Relaxed structures: GaAs0.8125P0.1875/In0.1875Al0.8125P on GaAs(001)

Each layer is strained to the substrate's lattice, and an alloy is one quasirandom cell.

A superlattice of the two layers (Al20As20Ga24In4P28), relaxed in r2SCAN:
96
Lattice="7.9917 0 0 0 7.9917 0 0 0 32.9751" pbc="T T T"
Ga 3.996 -0.001 0.63
Ga 0 4.007 0.649
Ga 0 7.98 0.64
Ga 3.996 3.996 0.667
As 1.996 4.005 2.069
As 5.996 4.005 2.069
As 2.003 7.982 2.054
As 5.989 7.982 2.054
Ga 1.994 1.994 3.454
Ga 5.998 1.994 3.454
Ga 2.038 5.996 3.493
Ga 5.954 5.996 3.493
As 0 1.996 4.876
As 3.996 1.997 4.851
As 0 5.996 4.875
P 3.996 5.995 4.851
Ga 3.996 4.041 6.218
Ga 3.996 7.946 6.218
Ga 0 3.998 6.29
Ga 0 7.989 6.29
As 2.023 4.003 7.669
As 5.968 4.003 7.669
As 2.022 7.985 7.664
As 5.969 7.985 7.664
Ga 2.053 1.995 9.075
Ga 5.938 1.995 9.075
Ga 2.046 5.997 9.086
Ga 5.946 5.997 9.086
As 0 1.996 10.447
P 3.996 1.99 10.44
As 0 5.996 10.448
P 3.996 6.003 10.442
Ga 3.996 3.996 11.74
Ga 3.996 0.001 11.781
Ga 0 4.003 11.855
Ga 0 7.985 11.863
As 2.04 4.005 13.203
As 5.951 4.005 13.203
As 2.022 7.985 13.24
As 5.97 7.985 13.24
Ga 2.028 2.015 14.618
Ga 5.963 2.015 14.618
Ga 2.067 5.979 14.654
Ga 5.925 5.979 14.654
As 0 2.098 15.981
As 0 5.897 15.979
As 3.996 1.998 16.07
P 3.996 5.992 16.062
Al 3.996 4.04 17.434
Al 3.996 7.946 17.438
Al 0 4.001 17.5
In 0 7.991 17.495
P 2.028 4.005 18.798
P 5.963 4.005 18.798
P 2.125 7.983 18.88
P 5.867 7.983 18.88
Al 2.059 2.012 20.142
Al 5.933 2.012 20.142
Al 2.05 5.98 20.159
Al 5.942 5.98 20.159
P 0 1.997 21.333
P 0 5.994 21.355
P 3.996 2.008 21.558
P 3.996 5.983 21.563
In 0 0.006 22.885
Al 3.996 0.001 22.899
In 0 3.99 22.885
Al 3.996 3.994 22.891
P 2.097 0.001 24.33
P 5.895 0.001 24.33
P 2.109 3.994 24.308
P 5.883 3.994 24.308
Al 2.049 2.011 25.625
Al 5.943 2.011 25.625
Al 2.048 5.98 25.623
Al 5.943 5.98 25.623
P 0 2.094 26.85
P 0 5.897 26.849
P 3.996 1.996 27.015
P 3.996 5.995 27.014
In 0 0 28.285
Al 3.996 0.001 28.339
Al 0 3.995 28.273
Al 3.996 3.995 28.331
P 1.984 3.994 29.633
P 6.008 3.994 29.633
P 2.083 0.001 29.73
P 5.909 0.001 29.73
Al 2.003 2.018 30.993
Al 5.988 2.018 30.993
Al 2.007 5.973 30.986
Al 5.984 5.973 30.986
P 0 2.001 32.302
P 3.996 2.02 32.307
P 0 5.99 32.281
P 3.996 5.971 32.305
